Relaxed structures: In0.25Ga0.75As0.625Sb0.375/In0.125Ga0.875As0.875Sb0.125 on InP(001)

Each layer is strained to the substrate's lattice, and an alloy is one quasirandom cell.

Bulk In0.125Ga0.875As0.875Sb0.125, strained in its (001) plane (14 As, 14 Ga, 2 In and 2 Sb atoms), relaxed in r2SCAN+rVV10:
32
Lattice="8.3226 0 0 0 8.3226 0 0 0 11.305" pbc="T T T"
Ga 8.304 4.191 0.73
Ga 4.173 4.266 0.803
Ga 4.16 8.214 0.835
In 8.322 8.303 0.757
As 2.067 4.18 2.145
As 6.252 4.195 2.17
As 2.157 8.306 2.227
As 6.165 8.297 2.251
Ga 2.097 2.081 3.535
Ga 6.225 2.099 3.562
Ga 2.084 6.242 3.553
Ga 6.24 6.229 3.578
As 0.017 2.067 4.918
As 4.144 2.08 4.945
As 4.159 6.241 4.921
As 0.003 6.255 4.891
Ga 0.069 4.194 6.234
Ga 4.088 4.177 6.259
Ga 4.174 8.303 6.335
Ga 8.318 8.286 6.307
As 2.077 4.272 7.641
Sb 6.242 4.167 7.726
As 2.07 8.218 7.667
As 6.265 8.301 7.748
In 2.009 2.096 9.08
Ga 6.314 1.997 9.168
Ga 2.091 6.234 9.152
Ga 6.233 6.307 9.236
As 0.018 6.17 10.544
As 8.25 2.162 10.632
As 4.148 6.259 10.626
Sb 4.226 2.061 10.703

A superlattice of the two layers (37 As, 38 Ga, 10 In and 11 Sb atoms), relaxed in r2SCAN:
96
Lattice="8.3226 0 0 0 8.3226 0 0 0 34.8713" pbc="T T T"
Ga 0.049 4.147 0.615
Ga 0.119 0.009 0.734
Ga 4.098 4.158 0.669
In 4.029 8.319 0.723
Sb 6.255 4.165 2.1
Sb 6.323 8.318 2.227
Sb 2.045 4.161 2.296
As 1.986 8.321 2.373
Ga 2.033 2.006 3.815
Ga 2.03 6.316 3.84
In 6.267 2.128 3.929
In 6.274 6.194 3.951
As 4.023 2.144 5.269
As 4.025 6.179 5.307
As 0.124 2.062 5.375
As 0.125 6.265 5.422
Ga 0.138 4.139 6.713
Ga 4.015 4.14 6.704
Ga 0.052 0.031 6.81
In 4.141 0.022 6.8
As 6.353 0.052 8.246
As 2.066 4.123 8.204
Sb 6.255 4.144 8.154
As 1.995 0.032 8.29
Ga 2.046 6.219 9.51
Ga 6.303 6.343 9.61
Ga 2.058 2.093 9.67
Ga 6.297 2.018 9.757
As 4.131 2.094 11.029
Sb 4.131 6.215 11.036
As 0.067 2.052 11.171
Sb 0.065 6.258 11.187
Ga 4.115 4.052 12.482
Ga 0.048 4.049 12.6
Ga 0.166 0.098 12.715
In 4.015 0.089 12.715
Sb 6.2 4.107 14.011
Sb 6.343 0.04 14.174
Sb 2.125 4.128 14.193
As 1.997 0.041 14.39
Ga 2.086 2.056 15.822
In 6.226 6.18 15.816
Ga 2.082 6.28 15.758
In 6.216 2.135 15.915
As 0.104 6.123 17.232
As 4.033 2.07 17.347
As 0.111 2.197 17.277
As 4.047 6.249 17.296
Ga 0.064 4.167 18.722
Ga 4.093 4.165 18.69
In 0.014 8.313 18.675
Ga 4.112 8.315 18.698
As 6.23 4.156 20.021
As 6.137 0.007 20.104
As 2.089 4.164 20.152
As 2.156 8.32 20.162
Ga 6.209 6.227 21.419
Ga 2.093 2.067 21.502
Ga 6.215 2.098 21.467
Ga 2.104 6.255 21.491
As 8.319 2.064 22.843
As 4.177 6.247 22.84
As 8.301 6.258 22.767
As 4.152 2.076 22.877
Ga 0.054 4.204 24.138
Ga 4.093 4.18 24.179
Ga 8.302 8.277 24.216
Ga 4.182 8.303 24.257
As 2.069 4.275 25.547
As 2.066 8.216 25.571
Sb 6.242 4.169 25.65
As 6.262 8.298 25.667
In 2.011 2.095 26.994
Ga 6.313 1.99 27.083
Ga 2.089 6.237 27.064
Ga 6.231 6.313 27.151
As 0.013 6.183 28.449
As 8.246 2.151 28.544
As 4.15 6.264 28.542
Sb 4.232 2.058 28.629
Ga 8.289 4.196 29.918
Ga 4.186 4.274 30.026
In 0 8.3 29.995
Ga 4.158 8.208 30.074
As 2.043 4.186 31.303
As 6.276 4.208 31.404
As 2.157 8.299 31.47
As 6.164 8.283 31.499
Ga 2.087 2.124 32.709
Ga 6.237 2.098 32.78
Ga 2.058 6.198 32.757
Ga 6.264 6.229 32.861
As 0.046 2.06 34.133
As 4.121 2.176 34.101
As 4.114 6.142 34.117
As 0.051 6.259 34.194
